Relaxed surfaces of Rh3GeZnTe (P4/nmm)

Miller indices refer to the conventional cell with roughly a = 4.1 Å, c = 12.6 Å. A slab's termination, or an adsorbate's site, needn't be the most stable one. Unless it was free, the lattice is the bulk crystal's, which may come from another functional.

A (001) slab (2 Ge, 6 Rh, 2 Te and 2 Zn atoms), relaxed in r2SCAN:
12
Lattice="4.1201 0 0 0 4.1201 0 0 0 23.8801" pbc="T T F"
Te 2.06 0 7.171
Rh 0 0 8.848
Rh 2.06 2.06 8.848
Zn 0 2.06 10.302
Ge 2.06 0 10.422
Rh 0 0 11.94
Rh 2.06 2.06 11.94
Ge 0 2.06 13.458
Zn 2.06 0 13.578
Rh 0 0 15.032
Rh 2.06 2.06 15.032
Te 0 2.06 16.709
